Relaxed structures from a DFT study of these cases:
- an O vacancy with added N near the interface of amorphous SiO2 on amorphous InGaZnO4
- an O vacancy near the interface of amorphous SiO2 on amorphous InGaZnO4

They can include metastable forms and reference structures, such as a clean host or a free molecule. Learned potentials proposed many of the starting structures, and made any amorphous part.

A periodic cell (Ga20In20NO149Si35Zn20, charge +3, net moment 2 μB), relaxed in r2SCAN:
245
Lattice="11 0 0 0 11 0 0 0 26.3236" pbc="T T T"
Si 9.354 10.082 0.149
O 7.684 10.028 0.284
O 4.651 10.226 0.329
O 6.683 1.846 0.385
Zn 0.482 5.695 0.477
O 1.604 7.368 0.542
Zn 8.723 2.151 0.6
O 4.583 3.664 0.601
O 9.875 0.548 0.663
O 1.946 2.396 0.688
Ga 6.242 0.123 0.755
O 1.892 10.281 0.765
In 5.414 5.752 0.908
O 9.575 5.93 0.931
O 10.058 8.989 1.132
O 6.663 7.457 1.154
In 0.82 0.836 1.614
In 8.688 7.486 1.827
Zn 2.87 3.714 1.92
Ga 0.958 8.632 1.879
O 9.03 3.209 2.164
O 1.05 4.711 2.166
O 6.151 10.945 2.6
O 4.313 5.494 2.651
Zn 4.644 9.445 2.694
O 2.671 8.529 2.826
Ga 10.648 3.659 2.858
O 6.079 3.02 3.084
O 10.938 7.455 3.082
O 0.611 10.233 3.169
O 0.37 2.01 3.259
O 3.598 10.961 3.284
O 8.227 8.636 3.511
In 4.861 1.494 3.624
Zn 7.883 2.637 3.561
O 3.215 2.849 3.612
Zn 3.601 7.03 3.63
Zn 7.715 10.435 3.587
Ga 5.547 4.643 3.761
O 7.078 5.693 3.826
Zn 0.824 5.896 3.837
Ga 2.262 10.015 4.066
O 5.102 8.25 4.255
O 8.554 0.944 4.383
O 10.345 4.571 4.498
Zn 6.848 7.516 4.603
In 10.718 0.648 4.73
In 9.955 8.252 4.758
O 2.413 6.174 4.924
Ga 2.673 2.219 5.244
O 1.806 0.576 5.376
In 8.383 5.135 5.422
O 7.384 3.268 5.536
O 4.859 4.651 5.465
O 2.626 9.035 5.628
O 6.703 10.226 5.654
O 4.469 1.788 5.781
O 8.437 7.187 5.799
O 10.353 9.922 5.865
O 0.13 7.027 6.085
Zn 4.694 8.815 6.124
O 1.967 3.6 6.322
Zn 10.972 3.78 6.298
Ga 3.241 5.036 6.271
O 10.324 1.939 6.374
Ga 1.879 7.505 6.401
In 8.234 1.588 6.47
N 7.484 10.284 6.624
Ga 5.714 3.534 6.721
O 6.077 7.747 7.066
O 9.506 4.83 7.244
In 2.122 10.506 7.257
O 3.076 6.48 7.4
O 4.295 10.114 7.533
Ga 4.629 0.938 7.585
O 6.29 1.797 7.565
O 6.711 4.888 7.643
Ga 10.134 6.576 7.596
Ga 7.524 8.541 7.82
Zn 10.543 9.455 7.753
O 4.12 3.944 7.886
O 2.86 1.349 7.989
O 1.458 8.602 8.024
O 9.261 8.102 8.26
Ga 2.492 3.076 8.431
Zn 10.552 1.667 8.455
O 8.636 2.225 8.485
Zn 5.602 6.471 8.462
O 0.447 10.983 8.501
Ga 8.018 4.041 8.663
O 0.653 3.273 8.796
O 0.459 6.117 8.81
In 2.314 7.04 9.392
O 6.998 9.289 9.433
Ga 6.795 1.49 9.466
O 4.35 7.686 9.528
O 5.047 0.734 9.608
Ga 10.844 4.652 9.748
In 4.862 9.632 9.791
O 6.683 3.316 9.916
Zn 4.888 4.105 9.908
O 9.007 4.989 9.903
O 3.191 3.044 10.226
Zn 1.008 9.827 10.201
O 6.295 6.14 10.422
O 3.518 5.578 10.551
O 2.919 10.189 10.748
O 7.693 0.726 10.847
O 10.323 10.48 10.844
In 8.407 9.673 10.965
In 3.212 1.185 11.071
O 1.417 8.075 11.068
Ga 7.956 5.889 11.228
O 9.791 2.618 11.413
O 0.586 5.024 11.378
Ga 4.785 6.757 11.358
Zn 2.411 4.291 11.531
O 8.966 7.374 11.633
Ga 10.598 1.009 11.893
In 7.759 2.644 11.892
O 1.315 1.681 11.978
O 4.83 8.563 12.027
O 5.693 2.477 12.28
In 0.196 6.968 12.375
O 7.61 4.666 12.56
Zn 10.57 3.923 12.667
In 2.766 8.976 12.799
O 7.624 9.53 12.873
O 3.625 1.123 13.128
O 4.6 5.765 13.069
O 9.938 0.114 13.42
O 2.232 6.909 13.375
Si 5.147 1.568 13.545
O 2.492 4.209 13.455
O 10.215 5.59 13.647
Zn 8.543 7.919 13.576
Ga 5.802 9.236 13.564
O 5.966 0.168 13.692
O 10.431 8.453 13.666
O 1.386 10.219 13.716
Zn 7.935 0.213 13.912
In 6.005 4.293 13.934
Si 3.149 5.66 13.908
In 1.924 2.099 14.032
O 8.233 2.143 14.027
O 10.864 2.723 14.139
Si 10.858 9.943 14.141
O 6.666 7.762 14.378
O 4.114 9.227 14.526
O 5.177 2.599 14.758
Si 9.482 2.601 15
Si 9.776 5.523 15.214
O 8.679 6.723 15.442
O 9.104 4.088 15.528
O 3.464 5.671 15.484
O 6.401 5.347 15.576
Si 7.022 6.79 15.652
O 10.39 10.07 15.698
O 2.135 2.095 15.997
O 0.076 5.732 16.123
Si 4.063 9.716 16.106
O 9.738 1.586 16.221
O 5.41 10.585 16.297
O 7.913 10.803 16.439
O 2.757 10.578 16.462
Si 9.525 0.041 16.663
Si 3.618 5.128 17.021
O 6.635 7.501 17.039
Si 2.483 1.046 17.147
O 4.422 3.749 17.052
O 4.181 8.484 17.128
Si 6.531 0.19 17.272
O 6.327 1.788 17.413
O 2.114 4.968 17.617
Si 0.602 5.537 17.634
Si 5.248 7.533 17.891
O 3.803 1.436 18.021
Si 4.981 2.546 17.951
O 4.484 6.122 17.967
O 1.264 0.959 18.198
O 9.93 10.779 18.188
O 0.586 7.013 18.3
O 10.598 4.566 18.462
O 6.497 10.529 18.754
Si 10.927 0.74 19.048
O 10.062 2.091 19.268
O 5.729 8.081 19.345
O 5.364 3.131 19.42
Si 10.338 3.6 19.733
O 2.615 8.079 19.653
Si 1.144 7.401 19.751
Si 5.866 9.603 19.922
O 4.34 9.969 20.344
O 3.127 4.124 20.384
O 0.306 0.084 20.464
O 0.161 8.451 20.491
O 1.27 6.061 20.643
O 0.656 3.526 20.658
Si 4.695 3.898 20.654
O 9.104 4.142 20.671
O 5.315 5.382 20.912
Si 3.338 8.829 20.899
Si 1.761 4.596 21.078
O 6.694 9.724 21.306
Si 0.623 9.768 21.325
O 2.183 9.594 21.736
O 4.065 7.676 21.809
O 4.88 3.027 22.012
Si 5.022 6.411 22.12
Si 8.789 3.965 22.24
O 7.463 3.099 22.521
O 6.471 6.981 22.546
O 1.927 4.638 22.685
O 10.824 9.874 22.711
O 6.037 0.849 22.814
Si 6.726 10.389 22.796
O 8.909 8.077 22.926
Si 6.043 2.444 22.956
O 10.096 3.34 22.963
O 8.575 5.408 23.046
O 8.307 10.648 23.096
Si 7.89 6.884 23.259
O 4.368 5.532 23.361
Si 9.435 9.549 23.402
Si 2.921 4.982 23.884
O 6.075 9.485 23.969
O 5.702 2.84 24.506
Si 10.544 3.305 24.512
O 0.712 2.2 24.729
O 2.343 6.246 24.749
O 2.937 3.612 24.797
O 7.644 6.899 24.884
O 9.73 9.61 24.996
O 10.892 4.781 25.138
O 2.877 9.006 25.118
O 2.986 0.83 25.212
O 9.121 3.025 25.299
Si 2.202 2.282 25.39
In 8.7 5.152 25.575
In 6.214 8.369 25.622
Si 2.782 7.477 25.703
Si 3.097 10.383 25.976
Si 5.874 3.161 26.069
O 4.351 7.197 26.14
O 6.838 4.483 26.288

A periodic cell (Ga20In20NO149Si35Zn20, charge +1), relaxed in r2SCAN:
245
Lattice="11 0 0 0 11 0 0 0 26.3236" pbc="T T T"
O 6.928 4.484 0.02
Si 9.361 10.072 0.148
O 7.668 9.942 0.278
O 4.753 10.267 0.305
O 9.823 0.532 0.523
O 6.749 1.841 0.461
Zn 0.496 5.769 0.546
O 1.596 7.456 0.536
Zn 8.894 2.131 0.565
O 4.671 3.704 0.573
O 2.118 2.516 0.707
O 2.047 10.402 0.823
Ga 6.35 0.111 0.874
In 5.459 5.754 0.918
O 9.595 6.021 0.95
O 6.675 7.439 1.174
O 10.06 9.012 1.182
Zn 3.004 3.891 1.916
In 8.678 7.539 1.894
Ga 0.928 8.716 1.903
O 9.124 3.278 2.099
In 1.828 1.002 2.151
O 1.103 4.757 2.198
O 4.311 5.399 2.655
Zn 4.678 9.367 2.722
O 6.189 10.833 2.704
O 2.677 8.469 2.848
Ga 10.732 3.637 2.856
O 6.072 2.946 3.115
O 10.939 7.488 3.101
O 0.718 10.255 3.189
O 3.152 2.519 3.35
Zn 7.909 2.532 3.345
O 3.545 10.916 3.257
O 0.502 2.055 3.38
O 8.15 8.535 3.64
Zn 3.619 6.967 3.663
In 4.995 1.324 3.762
Ga 5.572 4.574 3.798
O 7.065 5.639 3.876
Zn 0.791 5.929 3.897
Ga 2.28 9.873 4.144
Zn 7.607 10.322 4.091
O 8.602 0.978 4.202
O 5.109 8.163 4.229
O 10.366 4.54 4.493
In 10.672 0.625 4.678
Zn 6.825 7.4 4.823
In 9.923 8.225 4.78
O 2.408 6.176 4.945
Ga 2.562 2.21 5.099
O 1.806 0.526 5.376
In 8.41 4.934 5.366
O 4.803 4.635 5.461
O 7.264 3.176 5.644
O 4.362 1.908 5.685
O 2.674 9.007 5.711
O 10.312 9.921 5.847
O 5.872 10.71 5.788
O 8.568 6.957 5.854
O 0.134 7.049 6.076
Zn 4.745 8.932 6.089
O 1.917 3.581 6.162
N 7.326 10.396 6.159
O 10.238 1.902 6.336
Zn 10.945 3.723 6.344
Ga 3.182 5.007 6.29
In 8.125 1.413 6.454
Ga 1.848 7.511 6.46
Ga 5.66 3.545 6.776
O 6.13 7.79 6.927
Ga 4.696 0.762 7.17
O 9.46 4.774 7.27
In 2.083 10.543 7.316
O 2.938 6.415 7.454
Ga 9.898 6.649 7.456
Ga 7.428 8.982 7.542
O 6.1 1.803 7.715
O 6.626 4.903 7.713
O 4.187 10.045 7.697
Zn 10.501 9.511 7.759
O 2.991 1.315 7.933
O 4.024 3.966 7.861
O 9.096 8.272 8.131
O 1.41 8.652 8.077
Zn 10.457 1.711 8.397
O 8.559 2.207 8.44
Ga 2.501 2.977 8.433
O 0.402 0.051 8.511
Zn 5.748 6.615 8.454
Ga 7.974 3.989 8.626
O 0.654 3.317 8.682
O 0.253 6.261 8.767
O 6.893 9.504 9.261
In 2.249 6.999 9.39
O 4.33 7.664 9.51
Ga 6.582 1.467 9.564
Ga 10.8 4.715 9.623
Zn 4.821 4.127 9.822
In 4.752 9.635 9.803
O 6.605 3.325 9.945
O 8.955 4.886 9.922
O 4.988 0.663 10.058
O 3.146 3.005 10.225
Zn 0.968 9.764 10.163
O 6.329 6.247 10.418
O 3.506 5.556 10.544
In 8.337 9.726 10.759
O 2.799 10.149 10.827
O 10.293 10.421 10.834
O 7.713 0.797 10.852
In 3.209 1.149 11.131
O 1.384 8.012 11.061
Ga 7.964 5.888 11.196
O 0.567 5.007 11.283
Ga 4.77 6.752 11.323
O 9.82 2.579 11.401
Zn 2.378 4.266 11.498
O 9.014 7.337 11.59
In 7.782 2.732 11.821
Ga 10.599 0.962 11.855
O 1.309 1.642 12.018
O 4.774 8.536 12.033
In 0.143 6.931 12.335
O 5.74 2.542 12.39
Zn 10.627 3.879 12.615
O 7.612 4.711 12.564
O 7.548 9.513 12.664
In 2.719 8.946 12.779
O 4.582 5.758 13.057
O 3.64 1.157 13.193
O 9.936 0.085 13.4
O 2.468 4.198 13.432
O 2.2 6.892 13.38
Zn 8.514 7.976 13.453
Ga 5.776 9.251 13.513
Zn 7.941 0.239 13.598
Si 5.168 1.583 13.607
O 10.248 5.531 13.634
O 5.982 0.167 13.695
O 10.398 8.424 13.664
O 1.369 10.175 13.759
In 5.996 4.276 13.914
Si 3.131 5.647 13.886
O 8.245 2.137 13.964
In 1.917 2.099 14.056
O 10.87 2.719 14.146
Si 10.834 9.909 14.143
O 6.73 7.857 14.379
O 4.109 9.249 14.515
O 5.199 2.589 14.841
Si 9.468 2.578 14.967
Si 9.771 5.489 15.187
O 8.688 6.691 15.427
O 9.081 4.062 15.509
O 6.355 5.412 15.516
O 3.441 5.642 15.47
Si 7.045 6.822 15.618
O 10.359 10.046 15.696
O 2.118 2.109 16.031
O 0.063 5.69 16.121
Si 4.067 9.741 16.087
O 9.709 1.567 16.198
O 5.397 10.628 16.303
O 2.758 10.592 16.471
O 7.907 10.766 16.525
Si 9.507 0.027 16.66
Si 3.621 5.139 17.011
O 6.654 7.509 17.023
O 4.436 3.77 17.087
O 4.197 8.505 17.106
Si 2.495 1.056 17.164
Si 6.527 0.204 17.284
O 6.349 1.807 17.426
O 2.122 4.979 17.628
Si 0.6 5.524 17.627
O 4.483 6.15 17.943
Si 5.263 7.552 17.864
O 3.822 1.445 18.026
Si 5 2.554 17.961
O 9.971 10.776 18.176
O 1.305 0.958 18.251
O 0.57 7.006 18.288
O 10.616 4.548 18.475
O 6.458 10.564 18.775
Si 10.946 0.724 19.06
O 10.088 2.079 19.29
O 5.729 8.098 19.326
O 5.389 3.111 19.441
O 2.601 8.107 19.625
Si 1.149 7.391 19.733
Si 10.366 3.589 19.751
Si 5.857 9.613 19.927
O 3.154 4.054 20.44
O 4.331 9.973 20.358
O 0.288 0.047 20.478
O 0.159 8.412 20.505
O 1.331 6.043 20.597
O 0.686 3.521 20.673
Si 4.732 3.874 20.683
O 9.139 4.136 20.689
O 5.31 5.38 20.886
Si 3.328 8.827 20.888
Si 1.793 4.589 21.096
Si 0.607 9.733 21.343
O 6.702 9.728 21.297
O 2.174 9.572 21.741
O 4.062 7.666 21.772
O 4.975 3.036 22.049
Si 5.036 6.417 22.093
Si 8.845 3.954 22.267
O 7.562 3.019 22.525
O 6.492 6.979 22.479
O 1.943 4.705 22.699
O 10.821 9.831 22.734
O 6.066 0.826 22.842
Si 6.737 10.355 22.807
O 8.919 8.028 22.893
Si 6.128 2.42 22.991
O 10.189 3.403 22.977
O 8.558 5.387 23.048
O 8.318 10.594 23.124
O 4.4 5.559 23.348
Si 7.877 6.863 23.254
Si 9.436 9.48 23.431
Si 2.952 5.039 23.898
O 6.067 9.414 23.927
O 5.829 2.834 24.538
Si 10.615 3.382 24.541
O 0.788 2.288 24.763
O 3.008 3.666 24.784
O 2.393 6.316 24.75
O 7.606 6.887 24.867
O 9.698 9.447 25.02
O 2.923 9.066 25.139
O 3.07 0.893 25.209
O 10.95 4.859 25.17
O 9.171 3.105 25.282
Si 2.28 2.34 25.417
In 8.746 5.204 25.617
Si 2.803 7.54 25.734
In 6.234 8.415 25.667
Si 3.189 10.445 25.985
Si 5.982 3.155 26.11
O 4.356 7.233 26.205

A periodic cell (Ga20In20NO149Si35Zn20, charge +4, net moment 1 μB), relaxed in r2SCAN:
245
Lattice="11 0 0 0 11 0 0 0 26.3236" pbc="T T T"
O 6.844 4.542 0.057
Si 9.316 10.037 0.08
Zn 8.726 2.028 0.24
O 7.644 10.066 0.192
O 4.502 10.342 0.317
O 6.687 1.897 0.351
Zn 0.585 5.783 0.413
O 9.883 0.517 0.505
O 1.642 7.452 0.534
Ga 6.163 0.151 0.606
O 1.921 2.462 0.665
O 4.608 3.709 0.655
O 1.764 10.341 0.691
In 5.44 5.848 0.984
O 6.867 7.392 1.07
O 10.009 8.973 1.094
O 9.68 5.831 1.172
In 0.744 0.967 1.548
O 9.195 3.063 1.827
Ga 0.912 8.735 1.804
Zn 2.944 3.798 1.865
In 8.78 7.483 2.029
O 1.175 4.843 2.113
O 6.004 0.027 2.413
Zn 4.419 9.66 2.524
Ga 10.568 3.989 2.587
O 4.334 5.609 2.705
O 2.57 8.711 2.814
Zn 7.882 2.595 3.032
O 10.888 7.645 3.114
O 0.438 10.486 3.083
O 3.372 0.184 3.231
O 0.439 2.33 3.282
O 3.387 2.98 3.629
O 6.17 3.05 3.581
Zn 3.609 7.232 3.646
O 8.153 8.716 3.635
In 4.878 1.434 3.739
Zn 7.351 10.442 3.689
Ga 5.492 4.746 3.885
O 7.018 5.805 3.946
Zn 0.771 6.059 3.896
Ga 2.069 10.209 4.016
O 5.074 8.472 4.145
O 8.408 1.114 4.186
O 10.17 4.853 4.168
In 10.46 0.81 4.574
Ga 1.88 2.583 4.561
Zn 6.801 7.627 4.821
In 9.937 8.43 4.844
O 2.37 6.457 4.898
O 6.01 0.121 5.062
O 1.554 0.917 5.328
In 8.466 5.134 5.342
O 4.766 4.869 5.552
O 1.994 9.341 5.591
O 1.614 3.94 5.794
Zn 4.947 9.551 5.792
O 9.981 10.229 5.814
O 8.536 7.171 5.89
In 7.293 1.378 6.124
O 10.206 2.348 6.212
Ga 3.014 5.157 6.163
O 0.131 7.239 6.154
O 7.396 3.566 6.368
Ga 1.857 7.768 6.486
Zn 0.059 4.026 6.888
O 6.105 8.257 6.891
N 9.299 1.803 7.021
O 5.428 2.051 7.002
Ga 5.486 3.919 7.002
O 3.923 10.394 7.141
In 1.805 10.77 7.209
O 9.461 5.078 7.316
O 3.076 6.657 7.364
Ga 9.892 6.976 7.513
O 3.66 4.103 7.68
Zn 9.709 10.383 7.722
O 7.558 10.934 7.87
Ga 4.423 0.902 7.958
Zn 5.199 6.807 7.987
Ga 7.327 8.982 8.045
O 6.332 5.2 8.052
O 9.211 2.436 8.199
O 9.122 8.541 8.236
O 1.604 8.841 8.239
Ga 7.924 4.136 8.339
O 0.209 0.255 8.528
O 2.718 1.383 8.548
Ga 2.582 3.225 8.794
O 0.729 3.555 8.837
O 0.236 6.468 8.829
Ga 7.008 0.931 9.405
In 2.273 7.124 9.405
Zn 10.698 1.856 9.465
O 6.917 2.817 9.477
O 5.18 0.475 9.614
O 4.415 7.582 9.572
Ga 10.707 4.972 9.682
O 6.901 8.951 9.837
O 8.864 4.82 9.868
Zn 0.896 9.589 9.961
In 4.908 9.437 10.267
O 3.475 3.103 10.455
Zn 5.416 3.666 10.518
O 3.126 5.734 10.703
O 7.828 0.421 10.925
O 6.108 5.498 10.854
O 2.987 10.07 10.907
O 10.39 10.237 10.932
In 3.12 1.096 10.975
O 9.9 2.276 11.243
O 1.388 8.048 11.19
In 8.509 9.343 11.153
Ga 7.903 5.644 11.277
O 0.445 4.936 11.356
Ga 4.664 6.515 11.376
Zn 2.335 4.287 11.619
O 8.845 7.165 11.711
O 1.309 1.586 11.902
In 7.885 2.296 11.882
Ga 10.697 0.706 12.042
O 5.774 2.339 12.063
O 4.827 8.305 12.137
In 0.3 6.822 12.477
Zn 10.437 3.801 12.573
O 7.856 4.307 12.586
In 2.722 8.889 12.841
O 3.619 1.162 13.033
O 4.567 5.534 13.138
O 7.645 9.329 13.076
Si 5.173 1.48 13.386
O 5.928 0.046 13.505
O 2.374 4.145 13.544
O 2.257 6.821 13.488
O 9.894 10.913 13.507
Ga 5.814 9.021 13.638
O 10.235 5.45 13.664
Zn 8.557 7.683 13.693
O 10.44 8.286 13.714
O 1.351 10.142 13.779
In 6.15 4.231 13.94
O 8.249 1.94 14.03
In 1.946 2.047 14.02
O 10.832 2.529 13.972
Si 3.144 5.542 14.004
Zn 7.851 0.019 14.11
Si 10.848 9.768 14.226
O 6.626 7.517 14.476
O 5.304 2.505 14.593
O 4.133 9.129 14.55
Si 9.524 2.424 14.957
Si 9.84 5.361 15.235
O 9.199 3.906 15.522
O 8.718 6.542 15.492
O 3.488 5.614 15.566
O 6.485 5.13 15.679
Si 7.062 6.596 15.756
O 10.381 9.86 15.781
O 2.148 1.968 15.982
O 0.161 5.622 16.096
Si 4.122 9.625 16.126
O 9.859 1.423 16.167
O 5.457 10.539 16.241
O 7.931 10.766 16.406
O 2.806 10.459 16.489
Si 9.559 10.917 16.686
O 4.421 3.662 17.043
Si 2.508 0.933 17.144
Si 3.647 5.061 17.09
O 6.729 7.315 17.147
O 4.321 8.41 17.153
Si 6.543 0.142 17.265
O 6.331 1.734 17.43
Si 0.639 5.494 17.633
O 2.147 4.918 17.693
O 3.814 1.355 18.024
Si 4.978 2.481 17.974
O 4.529 6.039 18.039
Si 5.327 7.435 17.966
O 1.281 0.805 18.173
O 9.908 10.701 18.226
O 0.585 6.985 18.262
O 10.602 4.534 18.416
O 6.521 10.452 18.727
Si 10.944 0.673 19.037
O 10.124 2.05 19.174
O 5.331 3.099 19.434
O 5.789 8.026 19.409
O 2.601 8.06 19.607
Si 10.363 3.551 19.673
Si 1.124 7.394 19.718
Si 5.88 9.575 19.933
O 4.337 9.934 20.284
O 3.143 4.186 20.439
O 0.153 8.463 20.447
O 0.303 0.089 20.485
O 9.073 4.031 20.544
O 0.674 3.523 20.616
O 1.231 6.068 20.632
Si 4.707 3.904 20.673
O 5.386 5.366 20.928
Si 3.33 8.805 20.852
Si 1.74 4.615 21.086
Si 0.628 9.754 21.314
O 6.668 9.78 21.328
O 2.191 9.574 21.703
O 4.047 7.649 21.759
O 4.882 3.025 22.025
Si 8.778 3.978 22.121
Si 5.025 6.414 22.107
O 7.481 3.095 22.491
O 6.42 7.038 22.62
O 1.874 4.677 22.705
O 8.566 5.468 22.742
O 10.843 9.853 22.709
O 8.866 8.116 22.797
Si 6.737 10.429 22.823
O 6.045 0.885 22.911
O 10.126 3.451 22.86
Si 6.061 2.486 22.971
O 8.328 10.683 23.087
Si 7.92 6.872 23.151
O 4.347 5.536 23.331
Si 9.427 9.538 23.348
Si 2.91 5.013 23.877
O 6.098 9.531 24.012
Si 10.516 3.466 24.416
O 5.727 2.962 24.508
O 0.647 2.341 24.716
O 2.939 3.649 24.798
O 2.383 6.265 24.795
O 7.79 6.844 24.799
O 9.677 9.489 24.95
O 2.862 0.875 25.137
O 9.06 3.184 25.144
O 10.843 4.923 25.112
O 2.845 9.045 25.071
Si 2.144 2.344 25.355
In 6.392 8.31 25.564
Si 2.831 7.537 25.698
In 8.725 5.225 25.764
Si 2.991 10.438 25.915
Si 5.881 3.24 26.077
O 4.406 7.288 26.159

A periodic cell (Ga20In20NO149Si35Zn20, charge +4, net moment 1 μB), relaxed in HSE06:
245
Lattice="11 0 0 0 11 0 0 0 26.3236" pbc="T T T"
O 6.827 4.561 0.061
Si 9.309 10.069 0.062
Zn 8.719 2.066 0.227
O 7.644 10.094 0.185
O 4.495 10.39 0.281
O 6.672 1.917 0.355
Zn 0.549 5.813 0.409
O 9.88 0.547 0.474
O 1.64 7.471 0.533
Ga 6.153 0.166 0.595
O 1.892 2.455 0.636
O 4.592 3.733 0.638
O 1.78 10.354 0.692
In 5.425 5.867 0.973
O 6.856 7.408 1.032
O 9.649 5.915 1.115
O 10.013 9.024 1.085
In 0.73 0.96 1.519
O 9.191 3.105 1.816
Zn 2.924 3.772 1.843
Ga 0.922 8.752 1.806
In 8.772 7.544 1.977
O 1.149 4.84 2.099
O 5.999 0.019 2.401
Ga 10.586 3.951 2.615
Zn 4.438 9.651 2.57
O 4.357 5.622 2.704
O 2.571 8.711 2.826
Zn 7.876 2.617 3.019
O 10.886 7.668 3.105
O 0.457 10.504 3.064
O 3.413 0.14 3.337
O 0.44 2.311 3.27
O 3.366 2.94 3.598
O 6.153 3.043 3.563
O 8.152 8.718 3.602
In 4.89 1.429 3.735
Zn 3.601 7.221 3.658
Zn 7.38 10.467 3.673
Ga 5.483 4.734 3.888
Zn 0.756 6.068 3.877
O 7.011 5.769 3.96
Ga 2.055 10.191 4.035
O 8.418 1.143 4.165
O 10.164 4.842 4.168
O 5.081 8.45 4.161
In 10.455 0.799 4.555
Ga 1.879 2.565 4.562
Zn 6.812 7.607 4.768
In 9.921 8.409 4.836
O 2.354 6.451 4.908
O 6.045 0.135 5.054
O 1.513 0.917 5.335
In 8.467 5.133 5.341
O 4.739 4.829 5.548
O 1.865 9.333 5.603
O 9.894 10.225 5.749
O 1.615 3.924 5.79
Zn 5.002 9.559 5.797
O 8.519 7.164 5.862
In 7.294 1.395 6.118
O 10.189 2.345 6.199
Ga 3.001 5.147 6.174
O 0.108 7.226 6.152
O 7.388 3.574 6.36
Ga 1.833 7.75 6.487
Zn 0.059 4.01 6.895
O 6.105 8.277 6.936
N 9.285 1.832 6.998
O 5.441 2.042 7.024
Ga 5.473 3.907 7.005
O 3.876 10.444 7.034
In 1.787 10.764 7.212
O 9.455 5.08 7.311
O 3.052 6.65 7.372
Ga 9.892 6.961 7.515
O 3.645 4.082 7.686
Zn 9.67 10.395 7.655
Ga 4.413 0.879 7.946
O 7.578 10.933 7.87
Zn 5.218 6.816 8.011
O 6.321 5.185 8.053
Ga 7.344 8.989 8.064
O 9.216 2.449 8.169
O 9.134 8.531 8.209
Ga 7.917 4.134 8.338
O 1.609 8.834 8.256
O 0.172 0.234 8.494
O 2.716 1.353 8.569
Ga 2.58 3.192 8.802
O 0.73 3.548 8.847
O 0.243 6.469 8.835
Ga 7.004 0.925 9.398
Zn 10.679 1.841 9.446
In 2.305 7.131 9.42
O 6.928 2.806 9.469
O 5.198 0.421 9.563
O 4.428 7.592 9.591
Ga 10.718 4.976 9.69
O 8.872 4.824 9.861
O 6.932 8.944 9.854
Zn 0.702 9.462 9.882
In 4.967 9.416 10.331
O 3.464 3.079 10.463
Zn 5.425 3.637 10.525
O 3.138 5.745 10.724
O 7.812 0.416 10.926
O 6.109 5.471 10.862
O 10.344 10.223 10.935
In 3.125 1.081 11.021
O 3.14 10.072 11.057
O 9.908 2.248 11.246
O 1.387 8.056 11.184
In 8.479 9.345 11.208
Ga 7.902 5.632 11.272
O 0.446 4.941 11.367
Ga 4.683 6.496 11.399
Zn 2.345 4.289 11.623
O 8.792 7.167 11.727
O 1.317 1.539 11.931
In 7.895 2.269 11.89
Ga 10.703 0.683 12.045
O 5.791 2.309 12.048
O 4.887 8.25 12.175
In 0.357 6.816 12.509
Zn 10.417 3.805 12.573
O 7.871 4.285 12.576
In 2.757 8.896 12.861
O 3.63 1.24 13.068
O 7.655 9.334 13.129
O 4.597 5.507 13.16
Si 5.199 1.488 13.391
O 5.922 0.043 13.511
O 2.305 6.823 13.485
O 9.927 10.898 13.516
O 2.386 4.157 13.553
O 10.249 5.458 13.674
Zn 8.573 7.661 13.709
O 10.449 8.27 13.709
Ga 5.836 8.994 13.671
O 1.371 10.087 13.822
O 8.289 1.925 14.023
In 1.952 2.076 14.043
O 10.854 2.541 13.974
In 6.197 4.242 13.959
Si 3.174 5.537 14.015
Zn 7.839 0.024 14.158
Si 10.86 9.744 14.237
O 6.665 7.513 14.529
O 5.395 2.508 14.588
O 4.162 9.126 14.572
Si 9.553 2.412 14.955
Si 9.865 5.348 15.245
O 9.223 3.893 15.521
O 8.752 6.525 15.525
O 3.5 5.614 15.576
O 6.522 5.125 15.697
Si 7.104 6.584 15.796
O 10.362 9.833 15.784
O 2.152 1.933 15.993
O 0.189 5.603 16.098
Si 4.152 9.622 16.144
O 9.887 1.405 16.156
O 5.473 10.552 16.26
O 7.938 10.788 16.423
O 2.833 10.439 16.521
Si 9.569 10.909 16.688
O 4.423 3.664 17.055
Si 3.66 5.068 17.101
Si 2.521 0.914 17.16
O 6.772 7.286 17.192
O 4.374 8.405 17.157
Si 6.551 0.155 17.287
O 6.334 1.743 17.458
Si 0.652 5.497 17.639
O 2.163 4.936 17.706
O 3.82 1.357 18.034
Si 4.976 2.486 17.99
O 4.546 6.042 18.044
Si 5.36 7.428 17.985
O 1.302 0.777 18.195
O 9.922 10.698 18.225
O 0.581 6.99 18.257
O 10.615 4.538 18.416
O 6.531 10.455 18.739
Si 10.954 0.667 19.039
O 10.149 2.051 19.153
O 5.316 3.103 19.448
O 5.806 8.032 19.424
O 2.588 8.079 19.596
Si 10.36 3.55 19.663
Si 1.12 7.402 19.711
Si 5.883 9.582 19.939
O 4.339 9.933 20.279
O 0.15 8.463 20.446
O 0.284 0.088 20.494
O 9.051 4.005 20.512
O 3.122 4.163 20.459
O 0.651 3.538 20.628
O 1.24 6.074 20.614
Si 4.686 3.899 20.686
Si 3.321 8.815 20.84
O 5.352 5.365 20.928
Si 1.724 4.623 21.09
Si 0.622 9.753 21.313
O 6.663 9.805 21.33
O 4.024 7.654 21.744
O 2.187 9.588 21.691
O 4.874 3.022 22.034
Si 8.757 3.994 22.089
Si 4.998 6.421 22.098
O 7.466 3.117 22.483
O 6.391 7.05 22.6
O 1.847 4.709 22.705
O 8.542 5.5 22.655
O 10.843 9.838 22.71
O 10.098 3.486 22.845
O 8.841 8.133 22.786
Si 6.746 10.448 22.822
O 6.055 0.9 22.928
Si 6.059 2.499 22.977
Si 7.896 6.882 23.112
O 8.337 10.7 23.07
O 4.32 5.551 23.322
Si 9.42 9.544 23.337
Si 2.888 5.029 23.875
O 6.12 9.543 24.008
Si 10.491 3.502 24.397
O 5.729 2.98 24.509
O 0.617 2.372 24.692
O 2.913 3.658 24.782
O 2.375 6.278 24.801
O 7.764 6.829 24.756
O 9.659 9.499 24.94
O 2.818 0.882 25.105
O 9.039 3.22 25.128
O 10.815 4.949 25.097
O 2.838 9.057 25.067
Si 2.111 2.353 25.326
In 6.392 8.306 25.534
Si 2.823 7.553 25.696
In 8.702 5.247 25.753
Si 2.987 10.457 25.897
Si 5.87 3.259 26.077
O 4.398 7.301 26.15
